Relaxed structures from a DFT study of S substituting for Ni at the coincidence interface of NiAl(110) with O-terminated α-quartz SiO2(0001)

They can include metastable forms and reference structures, such as a clean host or a free molecule. Learned potentials proposed many of the starting structures, and made any amorphous part.

A slab (Al92Ni91O96SSi40, net moment 1.9 μB), relaxed in r2SCAN with the first 54 atoms held:
320
Lattice="8.5906 0 0 0 20.2483 0 0 0 36.5" pbc="T T F"
Si 1.721 12.199 15.049
O 2.204 10.683 15.067
Si 1.805 7.101 15.336
Si 5.924 9.851 15.316
Si 1.688 17.089 15.341
Si 6.051 14.707 15.378
Si 6.151 19.43 15.353
Si 1.35 2.234 15.541
Si 5.831 4.633 15.468
O 5.475 0.411 16.125
O 1.165 8.38 16.137
O 6.087 8.532 16.229
O 5.422 11.062 16.289
O 6.557 13.489 16.318
O 2.344 15.921 16.283
O 1.01 3.581 16.354
O 2.326 6.003 16.386
O 5.229 15.69 16.383
O 0.728 17.831 16.438
O 6.41 18.176 16.367
O 6.87 3.853 16.504
Al 2.36 9.73 16.47
O 1.416 0.973 16.603
O 4.889 5.296 16.65
O 1.46 12.817 16.575
Al 8.49 4.444 17.481
Al 3.287 5 17.531
Al 5.874 12.322 17.498
Al 5.809 16.915 17.548
Al 3.006 16.685 17.829
Al 0.069 16.781 17.811
Al 0.117 0.612 17.944
Al 2.833 0.674 17.907
Al 5.644 0.659 17.853
Al 0.334 8.46 17.875
Al 0.188 12.48 17.932
Al 2.891 12.56 17.924
Ni 1.487 14.754 17.912
Al 5.774 8.43 17.958
Ni 4.417 14.513 18.017
Ni 7.367 14.653 18.017
Al 5.869 4.613 18.116
Ni 4.17 10.477 18.078
Ni 1.561 18.764 18.133
Ni 7.201 18.951 18.122
Ni 7.101 2.482 18.219
Ni 1.925 3.15 18.195
Ni 1.363 6.28 18.234
Ni 4.206 18.799 18.171
Ni 4.3 2.659 18.31
Ni 7.466 6.517 18.319
Ni 7.521 10.481 18.267
Ni 2.962 8.428 18.371
Ni 1.549 10.507 18.466
O 3.621 18.617 6.502
O 4.513 12.819 6.593
O 8.094 16.005 6.606
O 0.29 10.149 6.721
O 0.007 0.393 6.843
O 4.613 2.854 6.846
O 8.556 5.292 6.849
O 4.348 7.27 6.87
O 5.25 11.877 7.676
O 0.922 4.362 7.765
O 5.014 16.923 7.788
O 0.911 19.724 7.816
O 5.272 1.83 7.908
O 0.964 9.304 7.918
Si 3.85 18.122 8.015
O 5.217 6.63 8.069
Si 4.049 12.87 8.143
Si 7.527 16.323 8.05
Si 8.335 10.337 8.232
O 6.293 17.475 8.17
Si 8.287 0.368 8.429
Si 4.066 2.82 8.366
Si 8.296 5.2 8.44
Si 3.971 7.627 8.402
O 2.628 12.287 8.579
O 6.915 9.771 8.677
O 6.962 14.954 8.743
O 2.58 17.402 8.697
O 2.62 2.279 8.757
O 7.056 4.423 9.072
O 2.668 7.04 9.105
O 4.365 9.04 9.066
O 0.115 11.644 9.105
O 4.423 14.099 9.107
O 8.553 17.043 9.09
O 4.404 19.228 9.07
O 7.016 19.919 9.059
O 0.128 1.6 9.385
O 4.447 3.98 9.425
O 0.092 6.423 9.422
Si 5.734 9.573 9.749
Si 1.528 12.128 9.747
Si 5.807 14.618 9.796
Si 1.383 17.335 9.763
Si 5.694 19.638 9.929
Si 1.565 2.074 9.953
Si 5.845 4.386 10.131
Si 1.427 6.998 10.13
O 5.403 10.953 10.513
O 1.347 13.518 10.525
O 1.288 18.725 10.611
O 5.352 0.792 10.682
O 1.101 8.476 10.689
O 5.47 15.913 10.691
O 1.327 3.46 10.763
O 5.668 5.838 10.816
O 6.234 8.461 10.813
O 2.006 10.986 10.79
O 6.306 13.432 10.78
O 1.714 16.149 10.815
O 2.147 0.958 10.963
O 5.999 18.515 11.058
O 6.157 3.275 11.268
O 1.823 5.998 11.356
Si 1.654 9.666 11.635
Si 5.829 12.111 11.556
Si 1.589 14.736 11.551
Si 6.063 7.13 11.69
Si 5.787 17.074 11.747
Si 1.777 19.813 11.689
Si 5.725 1.824 11.849
Si 1.515 4.523 11.953
O 3.014 9.156 12.33
O 2.978 14.537 12.372
O 7.461 6.893 12.469
O 7.064 11.631 12.46
O 4.531 12.421 12.476
O 0.285 14.747 12.534
O 3.07 19.315 12.513
O 7.15 16.767 12.577
O 4.381 2.006 12.743
O 0.517 10.003 12.728
O 4.487 17.105 12.73
O 0.58 20.116 12.729
O 6.929 1.28 12.767
O 0.125 4.592 12.815
O 4.872 7.339 12.763
O 2.749 4.112 12.926
Si 3.886 13.626 13.338
Si 3.948 8.473 13.431
Si 8.174 15.881 13.443
Si 8.122 11.023 13.493
Si 3.876 18.369 13.533
Si 8.121 0.66 13.641
Si 8.047 5.869 13.561
Si 3.683 3.058 13.72
O 0.822 16.734 14.042
O 4.851 9.607 14.132
O 5.102 14.36 14.113
O 5.176 19.108 14.118
O 0.359 12.251 14.18
O 0.23 1.899 14.435
O 0.664 6.548 14.374
O 4.873 3.827 14.5
O 2.901 13.115 14.5
O 6.825 5.527 14.576
O 3.068 7.731 14.569
O 7.354 10.218 14.66
O 7.588 19.859 14.744
O 2.796 2.309 14.84
O 7.402 15.331 14.755
O 2.925 17.975 14.787
Ni 7.176 16.692 19.713
Ni 4.479 12.612 19.778
Ni 7.216 12.613 19.837
Ni 1.524 16.651 19.845
Ni 4.454 16.678 19.773
Ni 7.222 0.533 19.929
Al 0.121 14.618 19.901
Al 2.962 14.633 19.869
Al 5.853 14.643 19.898
Ni 1.517 0.435 19.986
Ni 4.359 0.491 19.994
Al 0.158 2.538 19.964
Ni 7.339 4.527 20.024
Ni 4.298 4.554 20.014
Al 5.812 6.526 20.041
Al 2.99 6.611 20.007
Ni 7.274 8.543 19.989
Al 5.839 10.587 19.981
Ni 1.552 12.588 20.026
Al 0.061 18.699 19.986
Al 5.801 18.742 19.992
Al 5.794 2.544 20.131
Ni 1.558 4.575 20.142
Ni 4.52 8.578 20.122
Al 2.92 18.688 20.057
Al 2.913 2.478 20.179
Al 0.155 6.566 20.219
Ni 1.476 8.59 20.241
Al 0.077 10.594 20.239
Al 3.059 10.555 20.168
Ni 1.543 14.627 21.888
Ni 7.248 14.643 21.913
Ni 4.414 14.65 21.881
Al 2.976 16.649 21.898
Al 0.068 16.652 21.891
Al 5.833 16.669 21.9
Al 0.078 0.471 22.004
Al 5.822 0.471 22.022
Ni 7.281 2.493 22.029
Al 0.075 12.634 22.031
Al 3.018 12.629 22.006
Al 5.829 12.636 21.967
Ni 1.488 18.677 22.009
Ni 4.402 18.674 22.002
Ni 7.245 18.687 22.015
Al 2.945 0.459 22.05
Ni 1.484 2.498 22.094
Ni 4.39 2.494 22.095
Al 0.102 4.526 22.117
Al 2.967 4.528 22.126
Al 5.828 4.518 22.073
Ni 4.407 6.537 22.052
Ni 7.229 6.526 22.101
Ni 1.591 6.559 22.137
Al 3.002 8.57 22.127
Al 5.864 8.56 22.098
Ni 1.569 10.606 22.137
Ni 4.459 10.602 22.1
Ni 7.206 10.622 22.112
Al 0.075 8.57 22.152
Al 0.103 14.635 23.948
Al 2.968 14.636 23.938
Al 5.82 14.661 23.937
Ni 1.534 16.652 23.898
Ni 1.509 0.495 24.049
Ni 1.55 12.604 24.047
Ni 4.398 16.683 23.96
Ni 7.239 16.672 23.979
Al 0.099 18.694 24.016
Al 2.941 18.695 24.004
Al 5.819 18.688 24.029
Ni 4.404 0.464 24.059
Ni 7.248 0.468 24.052
Al 0.083 2.51 24.104
Al 2.956 2.5 24.1
Al 5.838 2.487 24.102
Ni 4.418 4.505 24.14
Al 0.103 6.547 24.125
Al 2.999 6.543 24.146
Al 5.818 6.536 24.14
Ni 1.541 8.576 24.148
Ni 4.424 8.572 24.128
Ni 7.255 8.57 24.145
Al 0.091 10.601 24.099
Al 2.999 10.602 24.098
Al 5.835 10.6 24.112
Ni 4.448 12.619 24.104
Ni 7.207 12.625 24.107
Ni 1.528 4.538 24.153
Ni 7.249 4.527 24.157
Ni 4.372 14.672 25.904
Ni 7.268 14.694 25.917
Al 0.174 16.657 25.919
Al 0.061 12.615 26.049
Ni 1.539 14.606 25.976
Al 2.915 16.659 25.95
Ni 4.322 18.688 26.005
Ni 7.3 18.655 26.01
Al 5.831 0.405 26.108
Al 0.101 0.473 26.058
Al 2.948 0.478 26.056
Ni 1.528 2.5 26.11
Ni 4.402 2.475 26.12
Ni 7.254 2.49 26.118
Ni 1.566 6.556 26.12
Ni 7.251 6.564 26.134
Al 2.988 8.591 26.12
Al 5.818 8.57 26.138
Ni 1.538 10.603 26.071
Ni 4.445 10.618 26.088
Ni 7.228 10.594 26.09
Al 3.03 12.617 26.084
Al 5.782 16.658 26.075
Ni 1.532 18.712 26.051
Al 0.102 4.547 26.182
Al 2.974 4.512 26.151
Al 5.822 4.524 26.187
Ni 4.397 6.554 26.216
Al 0.108 8.552 26.168
Al 5.842 12.719 26.36
Ni 7.439 16.592 27.842
Ni 1.544 12.651 27.885
Ni 4.2 16.615 27.931
Ni 5.807 18.546 27.939
Ni 1.545 0.447 27.988
Ni 4.35 0.47 28.029
Ni 7.299 0.487 28.027
Al 0 14.48 28.016
Ni 5.804 14.699 28.012
Ni 1.493 16.642 28.015
Ni 1.554 4.486 28.068
Ni 0.108 6.497 28.108
Ni 1.576 8.633 28.07
Ni 4.362 8.645 28.059
Ni 7.265 8.74 28.089
Al 0.13 10.716 28.134
Al 3.036 14.565 28.065
Al 0.052 18.728 28.095
Al 0.117 2.47 28.226
Al 2.961 2.484 28.233
Al 5.821 2.454 28.168
Ni 7.261 4.487 28.156
Ni 4.364 4.573 28.167
Al 5.938 6.672 28.228
Al 5.794 10.618 28.182
Al 2.944 10.672 28.154
Al 3.009 18.677 28.156
Al 2.869 6.577 28.27
S 5.938 12.75 28.959
Al 5.868 16.791 29.58
Al 5.849 19.962 29.701
Al 0.097 8.038 29.785
Al 8.583 16.575 29.918
Al 5.829 4.56 29.99

A slab (Al92Ni91O96SSi40, net moment 2.1 μB), relaxed in r2SCAN with the first 54 atoms held:
320
Lattice="8.5906 0 0 0 20.2483 0 0 0 36.5" pbc="T T F"
Si 1.721 12.199 15.049
O 2.204 10.683 15.067
Si 1.805 7.101 15.336
Si 5.924 9.851 15.316
Si 1.688 17.089 15.341
Si 6.051 14.707 15.378
Si 6.151 19.43 15.353
Si 1.35 2.234 15.541
Si 5.831 4.633 15.468
O 5.475 0.411 16.125
O 1.165 8.38 16.137
O 6.087 8.532 16.229
O 5.422 11.062 16.289
O 6.557 13.489 16.318
O 2.344 15.921 16.283
O 1.01 3.581 16.354
O 2.326 6.003 16.386
O 5.229 15.69 16.383
O 0.728 17.831 16.438
O 6.41 18.176 16.367
O 6.87 3.853 16.504
Al 2.36 9.73 16.47
O 1.416 0.973 16.603
O 4.889 5.296 16.65
O 1.46 12.817 16.575
Al 8.49 4.444 17.481
Al 3.287 5 17.531
Al 5.874 12.322 17.498
Al 5.809 16.915 17.548
Al 3.006 16.685 17.829
Al 0.069 16.781 17.811
Al 0.117 0.612 17.944
Al 2.833 0.674 17.907
Al 5.644 0.659 17.853
Al 0.334 8.46 17.875
Al 0.188 12.48 17.932
Al 2.891 12.56 17.924
Ni 1.487 14.754 17.912
Al 5.774 8.43 17.958
Ni 4.417 14.513 18.017
Ni 7.367 14.653 18.017
Al 5.869 4.613 18.116
Ni 4.17 10.477 18.078
Ni 1.561 18.764 18.133
Ni 7.201 18.951 18.122
Ni 7.101 2.482 18.219
Ni 1.925 3.15 18.195
Ni 1.363 6.28 18.234
Ni 4.206 18.799 18.171
Ni 4.3 2.659 18.31
Ni 7.466 6.517 18.319
Ni 7.521 10.481 18.267
Ni 2.962 8.428 18.371
Ni 1.549 10.507 18.466
O 3.62 18.618 6.503
O 4.513 12.817 6.593
O 8.092 16.008 6.605
O 0.291 10.147 6.722
O 0.008 0.394 6.843
O 4.612 2.854 6.845
O 8.556 5.293 6.85
O 4.351 7.267 6.872
O 5.251 11.876 7.676
O 0.922 4.362 7.765
O 5.013 16.924 7.788
O 0.911 19.724 7.816
O 5.272 1.829 7.906
O 0.966 9.303 7.92
Si 7.526 16.324 8.05
Si 3.848 18.122 8.016
O 5.218 6.629 8.072
Si 4.05 12.869 8.143
Si 8.336 10.336 8.233
O 6.292 17.476 8.172
Si 8.287 0.369 8.429
Si 4.066 2.819 8.366
Si 8.296 5.201 8.44
Si 3.972 7.626 8.402
O 2.629 12.287 8.58
O 6.917 9.77 8.678
O 6.962 14.955 8.742
O 2.579 17.402 8.698
O 2.62 2.279 8.757
O 7.056 4.423 9.072
O 2.669 7.04 9.105
O 4.365 9.041 9.065
O 0.115 11.643 9.105
O 4.424 14.099 9.107
O 8.552 17.045 9.09
O 4.403 19.228 9.071
O 7.015 19.919 9.058
O 0.128 1.6 9.386
O 4.447 3.979 9.425
O 0.092 6.423 9.422
Si 5.734 9.573 9.749
Si 1.529 12.128 9.748
Si 5.808 14.618 9.795
Si 1.382 17.336 9.763
Si 5.694 19.638 9.929
Si 1.565 2.074 9.953
Si 5.845 4.386 10.131
Si 1.427 6.998 10.13
O 5.403 10.953 10.512
O 1.347 13.518 10.524
O 1.288 18.726 10.611
O 5.352 0.792 10.682
O 1.102 8.476 10.689
O 5.471 15.913 10.69
O 1.327 3.461 10.762
O 5.668 5.837 10.816
O 6.233 8.46 10.814
O 2.006 10.987 10.791
O 6.308 13.432 10.779
O 1.712 16.15 10.815
O 2.147 0.959 10.963
O 6 18.515 11.058
O 6.157 3.274 11.268
O 1.823 5.999 11.356
Si 1.655 9.666 11.636
Si 5.829 12.111 11.555
Si 1.588 14.736 11.551
Si 6.062 7.129 11.69
Si 5.788 17.074 11.746
Si 1.778 19.814 11.689
Si 5.725 1.823 11.849
Si 1.516 4.524 11.953
O 3.014 9.156 12.33
O 2.978 14.537 12.372
O 7.461 6.892 12.469
O 7.064 11.631 12.46
O 4.531 12.422 12.475
O 0.285 14.746 12.535
O 3.071 19.315 12.512
O 7.151 16.767 12.577
O 4.382 2.006 12.743
O 0.518 10.003 12.729
O 4.487 17.105 12.73
O 0.581 20.116 12.731
O 6.929 1.279 12.766
O 0.125 4.592 12.815
O 4.872 7.338 12.764
O 2.749 4.112 12.925
Si 3.886 13.626 13.338
Si 3.948 8.472 13.431
Si 8.174 15.881 13.443
Si 8.122 11.023 13.493
Si 3.876 18.368 13.533
Si 8.122 0.66 13.641
Si 8.047 5.869 13.561
Si 3.683 3.058 13.72
O 0.822 16.733 14.042
O 4.851 9.608 14.132
O 5.101 14.361 14.114
O 5.176 19.107 14.118
O 0.358 12.251 14.18
O 0.23 1.9 14.435
O 0.664 6.549 14.373
O 4.873 3.827 14.499
O 2.901 13.115 14.499
O 6.825 5.526 14.576
O 3.068 7.732 14.57
O 7.354 10.219 14.66
O 7.588 19.859 14.745
O 2.796 2.309 14.84
O 7.402 15.331 14.755
O 2.925 17.975 14.787
Ni 7.177 16.692 19.721
Ni 4.485 12.618 19.76
Ni 7.214 12.613 19.833
Ni 1.525 16.652 19.848
Ni 4.454 16.678 19.78
Ni 7.221 0.532 19.927
Al 0.119 14.622 19.904
Al 2.965 14.636 19.872
Al 5.852 14.646 19.901
Ni 1.517 0.434 19.988
Ni 4.36 0.492 19.996
Al 0.158 2.539 19.964
Ni 7.337 4.529 20.025
Ni 4.301 4.555 20.017
Al 5.813 6.528 20.038
Al 2.989 6.611 20.005
Ni 7.274 8.547 19.991
Al 5.834 10.589 19.981
Ni 1.552 12.593 20.02
Al 0.062 18.699 19.987
Al 5.8 18.743 19.992
Al 5.795 2.543 20.132
Ni 1.558 4.577 20.137
Ni 4.518 8.579 20.123
Al 2.921 18.689 20.059
Al 2.914 2.478 20.178
Al 0.157 6.569 20.215
Ni 1.477 8.595 20.241
Al 0.075 10.597 20.236
Al 3.066 10.561 20.168
Ni 1.545 14.636 21.887
Ni 7.241 14.644 21.923
Ni 4.418 14.657 21.895
Al 0.066 16.654 21.9
Al 2.978 16.654 21.906
Al 5.835 16.672 21.913
Al 0.078 0.473 22.005
Al 5.823 0.476 22.024
Ni 7.282 2.498 22.035
Ni 4.407 6.539 22.046
Al 0.079 12.639 22.016
Al 3.019 12.634 21.994
Al 5.818 12.634 21.956
Ni 1.488 18.677 22.012
Ni 4.406 18.68 22.003
Ni 7.243 18.694 22.01
Al 2.946 0.46 22.053
Ni 1.486 2.495 22.092
Ni 4.388 2.501 22.097
Al 0.106 4.526 22.113
Al 2.962 4.53 22.121
Al 5.829 4.521 22.069
Ni 7.236 6.523 22.092
Ni 1.585 6.558 22.134
Al 2.998 8.568 22.125
Al 5.864 8.56 22.097
Ni 1.576 10.614 22.123
Ni 4.452 10.589 22.123
Ni 7.199 10.625 22.1
Al 0.077 8.573 22.15
Al 2.969 14.644 23.947
Ni 1.534 16.663 23.905
Ni 1.561 12.603 24.031
Al 0.104 14.64 23.95
Al 5.819 14.653 23.965
Ni 4.405 16.682 23.976
Ni 7.234 16.667 24.002
Al 0.093 18.694 24.022
Al 2.947 18.698 24.009
Al 5.822 18.692 24.036
Ni 1.508 0.488 24.051
Ni 4.406 0.476 24.058
Ni 7.249 0.468 24.051
Al 0.086 2.506 24.103
Al 2.953 2.501 24.102
Al 5.84 2.49 24.106
Ni 4.414 4.505 24.125
Ni 7.253 4.531 24.147
Al 0.102 6.55 24.135
Al 2.979 6.541 24.135
Al 5.835 6.538 24.124
Ni 1.535 8.574 24.148
Ni 4.418 8.563 24.13
Ni 7.263 8.571 24.132
Al 0.096 10.601 24.088
Al 2.976 10.595 24.104
Al 5.846 10.603 24.126
Ni 4.42 12.618 24.086
Ni 7.218 12.621 24.052
Ni 1.531 4.54 24.151
Al 0.177 16.656 25.928
Al 0.096 12.629 25.99
Ni 1.544 14.61 25.983
Ni 4.35 14.681 25.957
Ni 7.287 14.663 25.955
Al 2.91 16.67 25.961
Ni 4.333 18.688 26.012
Ni 7.295 18.659 26.03
Al 5.831 0.409 26.111
Al 0.104 0.481 26.059
Al 2.949 0.48 26.054
Ni 1.533 2.514 26.124
Ni 4.399 2.481 26.127
Ni 7.257 2.496 26.13
Ni 4.401 6.54 26.115
Al 2.979 8.573 26.115
Al 5.831 8.574 26.117
Ni 1.517 10.6 26.116
Ni 4.407 10.606 26.071
Ni 7.277 10.614 26.12
Al 2.998 12.619 26.106
Al 5.786 16.66 26.096
Ni 1.533 18.715 26.058
Al 0.102 4.517 26.151
Al 2.976 4.519 26.15
Al 5.828 4.522 26.172
Ni 1.522 6.545 26.18
Ni 7.285 6.544 26.177
Al 0.104 8.58 26.166
Al 5.779 12.708 26.206
Ni 1.473 12.613 27.93
Ni 7.365 12.58 27.947
Ni 4.182 16.581 27.947
Ni 7.462 16.657 27.857
Ni 1.552 0.468 27.989
Ni 4.343 0.465 28.024
Ni 7.306 0.505 28.026
Ni 4.388 8.674 28.033
Ni 5.872 14.746 27.959
Ni 1.492 16.673 28.032
Ni 5.789 18.536 27.971
Ni 1.534 4.54 28.07
Ni 1.687 8.592 28.105
Ni 7.145 8.615 28.093
Al 2.979 10.693 28.143
Al 5.825 10.662 28.131
Al 0.069 14.582 28.067
Al 2.98 14.563 28.08
Al 0.07 18.767 28.104
Al 5.826 2.45 28.168
Al 0.116 2.498 28.241
Al 2.957 2.49 28.24
Ni 4.391 4.518 28.16
Ni 7.285 4.558 28.157
Al 3.01 6.556 28.231
Al 5.788 6.628 28.174
Al 3.019 18.678 28.165
Al 0.111 6.57 28.302
Al 0.122 10.605 28.273
Al 5.862 16.715 29.568
S 0.113 8.592 29.695
Al 5.85 20.002 29.695
Al 5.847 4.542 30
Al -0.001 16.672 29.952

A slab (Al92Ni92O96Si40, net moment 3.3 μB), relaxed in r2SCAN with the first 54 atoms held:
320
Lattice="8.5906 0 0 0 20.2483 0 0 0 36.5" pbc="T T F"
Si 1.721 12.199 15.049
O 2.204 10.683 15.067
Si 1.805 7.101 15.336
Si 5.924 9.851 15.316
Si 1.688 17.089 15.341
Si 6.051 14.707 15.378
Si 6.151 19.43 15.353
Si 1.35 2.234 15.541
Si 5.831 4.633 15.468
O 5.475 0.411 16.125
O 1.165 8.38 16.137
O 6.087 8.532 16.229
O 5.422 11.062 16.289
O 6.557 13.489 16.318
O 2.344 15.921 16.283
O 1.01 3.581 16.354
O 2.326 6.003 16.386
O 5.229 15.69 16.383
O 0.728 17.831 16.438
O 6.41 18.176 16.367
O 6.87 3.853 16.504
Al 2.36 9.73 16.47
O 1.416 0.973 16.603
O 4.889 5.296 16.65
O 1.46 12.817 16.575
Al 8.49 4.444 17.481
Al 3.287 5 17.531
Al 5.874 12.322 17.498
Al 5.809 16.915 17.548
Al 3.006 16.685 17.829
Al 0.069 16.781 17.811
Al 0.117 0.612 17.944
Al 2.833 0.674 17.907
Al 5.644 0.659 17.853
Al 0.334 8.46 17.875
Al 0.188 12.48 17.932
Al 2.891 12.56 17.924
Ni 1.487 14.754 17.912
Al 5.774 8.43 17.958
Ni 4.417 14.513 18.017
Ni 7.367 14.653 18.017
Al 5.869 4.613 18.116
Ni 4.17 10.477 18.078
Ni 1.561 18.764 18.133
Ni 7.201 18.951 18.122
Ni 7.101 2.482 18.219
Ni 1.925 3.15 18.195
Ni 1.363 6.28 18.234
Ni 4.206 18.799 18.171
Ni 4.3 2.659 18.31
Ni 7.466 6.517 18.319
Ni 7.521 10.481 18.267
Ni 2.962 8.428 18.371
Ni 1.549 10.507 18.466
O 3.619 18.617 6.503
O 4.514 12.818 6.593
O 8.093 16.004 6.605
O 0.291 10.149 6.721
O 0.008 0.393 6.843
O 4.614 2.854 6.846
O 8.558 5.292 6.85
O 4.348 7.27 6.87
O 5.251 11.876 7.676
O 0.923 4.362 7.766
O 5.014 16.925 7.787
O 0.912 19.724 7.816
O 5.273 1.83 7.907
O 0.965 9.304 7.918
Si 7.527 16.323 8.049
Si 3.849 18.122 8.016
O 5.218 6.63 8.069
Si 4.05 12.87 8.143
Si 8.336 10.337 8.232
O 6.293 17.475 8.171
Si 8.288 0.369 8.429
Si 4.067 2.82 8.366
Si 8.297 5.2 8.44
Si 3.971 7.627 8.402
O 2.629 12.287 8.579
O 6.917 9.771 8.678
O 6.963 14.954 8.742
O 2.581 17.402 8.699
O 2.622 2.279 8.757
O 7.057 4.423 9.072
O 2.669 7.04 9.105
O 4.365 9.041 9.065
O 0.116 11.643 9.105
O 4.424 14.099 9.107
O 8.554 17.045 9.089
O 4.404 19.228 9.07
O 7.016 19.921 9.059
O 0.129 1.601 9.384
O 4.448 3.98 9.424
O 0.093 6.423 9.422
Si 5.735 9.574 9.749
Si 1.529 12.128 9.747
Si 5.808 14.618 9.796
Si 1.383 17.335 9.763
Si 5.695 19.638 9.929
Si 1.565 2.075 9.953
Si 5.846 4.386 10.13
Si 1.427 6.998 10.13
O 5.404 10.954 10.512
O 1.348 13.518 10.524
O 1.288 18.726 10.611
O 5.352 0.792 10.682
O 1.102 8.477 10.688
O 5.47 15.913 10.69
O 1.328 3.461 10.762
O 5.669 5.838 10.816
O 6.233 8.461 10.814
O 2.007 10.987 10.79
O 6.307 13.433 10.78
O 1.712 16.15 10.815
O 2.147 0.959 10.963
O 6 18.515 11.058
O 6.157 3.275 11.268
O 1.823 5.999 11.357
Si 1.655 9.666 11.636
Si 5.829 12.111 11.555
Si 1.588 14.736 11.551
Si 6.063 7.13 11.69
Si 5.788 17.074 11.746
Si 1.777 19.814 11.689
Si 5.725 1.824 11.849
Si 1.516 4.524 11.953
O 3.014 9.156 12.33
O 2.977 14.537 12.372
O 7.461 6.893 12.469
O 7.064 11.631 12.46
O 4.531 12.422 12.475
O 0.285 14.746 12.535
O 3.07 19.316 12.513
O 7.15 16.767 12.577
O 4.381 2.007 12.742
O 0.518 10.003 12.728
O 4.487 17.106 12.729
O 0.58 20.116 12.729
O 6.928 1.28 12.767
O 0.125 4.592 12.814
O 4.872 7.338 12.763
O 2.749 4.113 12.926
Si 3.886 13.626 13.338
Si 3.948 8.472 13.431
Si 8.174 15.881 13.443
Si 8.122 11.023 13.493
Si 3.876 18.369 13.533
Si 8.121 0.66 13.641
Si 8.047 5.869 13.561
Si 3.682 3.058 13.72
O 0.822 16.733 14.042
O 4.851 9.607 14.132
O 5.102 14.36 14.113
O 5.176 19.108 14.118
O 0.359 12.251 14.18
O 0.23 1.899 14.435
O 0.664 6.548 14.374
O 4.873 3.826 14.5
O 2.901 13.115 14.499
O 6.825 5.526 14.576
O 3.068 7.731 14.569
O 7.354 10.218 14.66
O 7.587 19.859 14.744
O 2.796 2.309 14.84
O 7.402 15.331 14.755
O 2.925 17.975 14.787
Ni 7.177 16.689 19.721
Ni 4.483 12.616 19.764
Ni 7.213 12.614 19.831
Ni 1.525 16.65 19.849
Ni 4.454 16.679 19.779
Ni 7.221 0.533 19.928
Al 0.119 14.621 19.904
Al 2.966 14.636 19.872
Al 5.851 14.645 19.901
Ni 1.517 0.437 19.989
Ni 4.36 0.492 19.994
Al 0.158 2.539 19.963
Ni 7.338 4.528 20.025
Ni 4.301 4.556 20.018
Al 5.814 6.529 20.039
Al 2.988 6.612 20.006
Ni 7.274 8.548 19.994
Al 5.835 10.589 19.981
Ni 1.553 12.593 20.02
Al 0.062 18.699 19.987
Al 5.801 18.743 19.992
Al 5.794 2.544 20.131
Ni 1.556 4.577 20.138
Ni 4.52 8.579 20.121
Al 2.92 18.689 20.058
Al 2.915 2.479 20.178
Al 0.157 6.569 20.216
Ni 1.477 8.594 20.243
Al 0.076 10.597 20.237
Al 3.064 10.559 20.168
Ni 1.547 14.636 21.886
Ni 7.239 14.645 21.921
Ni 4.418 14.657 21.896
Al 0.066 16.654 21.899
Al 2.979 16.655 21.905
Al 5.834 16.673 21.912
Al 0.077 0.473 22.005
Al 5.822 0.475 22.023
Ni 7.281 2.497 22.032
Ni 4.407 6.539 22.045
Al 0.079 12.64 22.015
Al 3.021 12.634 21.994
Al 5.818 12.635 21.956
Ni 1.487 18.678 22.015
Ni 4.405 18.68 22
Ni 7.244 18.695 22.013
Al 2.947 0.46 22.051
Ni 1.486 2.494 22.089
Ni 4.388 2.501 22.098
Al 0.106 4.526 22.114
Al 2.963 4.531 22.121
Al 5.828 4.521 22.069
Ni 7.237 6.523 22.096
Ni 1.583 6.558 22.138
Al 2.998 8.569 22.125
Al 5.865 8.561 22.097
Ni 1.575 10.615 22.127
Ni 4.454 10.591 22.117
Ni 7.201 10.626 22.104
Al 0.077 8.573 22.152
Al 0.104 14.64 23.948
Al 2.971 14.645 23.947
Ni 1.535 16.662 23.903
Ni 1.51 0.489 24.049
Ni 1.564 12.607 24.027
Ni 7.218 12.625 24.046
Al 5.819 14.655 23.963
Ni 4.405 16.684 23.975
Ni 7.234 16.668 23.999
Al 0.093 18.695 24.023
Al 2.947 18.698 24.008
Al 5.821 18.693 24.034
Ni 4.405 0.477 24.058
Ni 7.249 0.471 24.052
Al 0.087 2.509 24.102
Al 2.953 2.502 24.101
Al 5.839 2.491 24.103
Ni 1.531 4.541 24.149
Ni 4.414 4.506 24.129
Ni 7.252 4.53 24.146
Al 0.102 6.55 24.141
Al 2.985 6.543 24.137
Al 5.83 6.538 24.128
Ni 4.42 8.562 24.119
Ni 7.264 8.572 24.136
Al 0.097 10.603 24.092
Al 2.984 10.595 24.106
Al 5.84 10.604 24.127
Ni 4.42 12.618 24.093
Ni 1.534 8.574 24.152
Ni 7.287 14.667 25.949
Al 0.177 16.657 25.926
Al 0.095 12.624 25.994
Ni 1.545 14.614 25.974
Ni 4.351 14.681 25.957
Al 2.911 16.672 25.96
Ni 4.332 18.689 26.009
Ni 7.296 18.66 26.029
Al 5.83 0.409 26.108
Al 0.104 0.481 26.057
Al 2.95 0.48 26.053
Ni 1.534 2.51 26.116
Ni 4.398 2.484 26.125
Ni 7.256 2.492 26.122
Ni 4.398 6.54 26.14
Al 2.997 8.575 26.112
Al 5.816 8.575 26.118
Ni 1.525 10.591 26.114
Ni 4.409 10.608 26.088
Ni 7.27 10.605 26.116
Al 2.998 12.617 26.112
Al 5.786 16.662 26.093
Ni 1.532 18.716 26.057
Al 0.102 4.523 26.159
Al 2.972 4.521 26.151
Al 5.828 4.524 26.173
Ni 1.535 6.555 26.177
Ni 7.273 6.553 26.177
Al 0.104 8.579 26.172
Al 5.781 12.706 26.207
Ni 1.479 12.625 27.928
Ni 7.355 12.594 27.944
Ni 4.183 16.584 27.946
Ni 7.461 16.659 27.855
Ni 1.552 0.467 27.988
Ni 4.345 0.464 28.023
Ni 7.304 0.503 28.023
Ni 5.874 14.752 27.956
Ni 1.491 16.677 28.03
Ni 5.789 18.536 27.966
Ni 1.548 4.525 28.069
Ni 1.664 8.591 28.066
Ni 7.166 8.604 28.065
Ni 4.386 8.678 28.061
Al 0.071 14.586 28.06
Al 2.978 14.57 28.077
Al 0.069 18.767 28.103
Al 5.824 2.447 28.164
Al 0.117 2.497 28.232
Al 2.961 2.486 28.239
Ni 4.386 4.527 28.159
Ni 7.266 4.533 28.154
Al 5.798 6.634 28.206
Al 5.844 10.649 28.151
Al 2.961 10.681 28.162
Al 3.019 18.679 28.164
Al 0.111 6.548 28.281
Al 2.993 6.566 28.266
Al 0.117 10.615 28.252
Al 5.864 16.722 29.568
Ni 0.124 8.569 29.741
Al 5.853 19.996 29.696
Al 5.832 4.528 30.007
Al -0.001 16.674 29.951
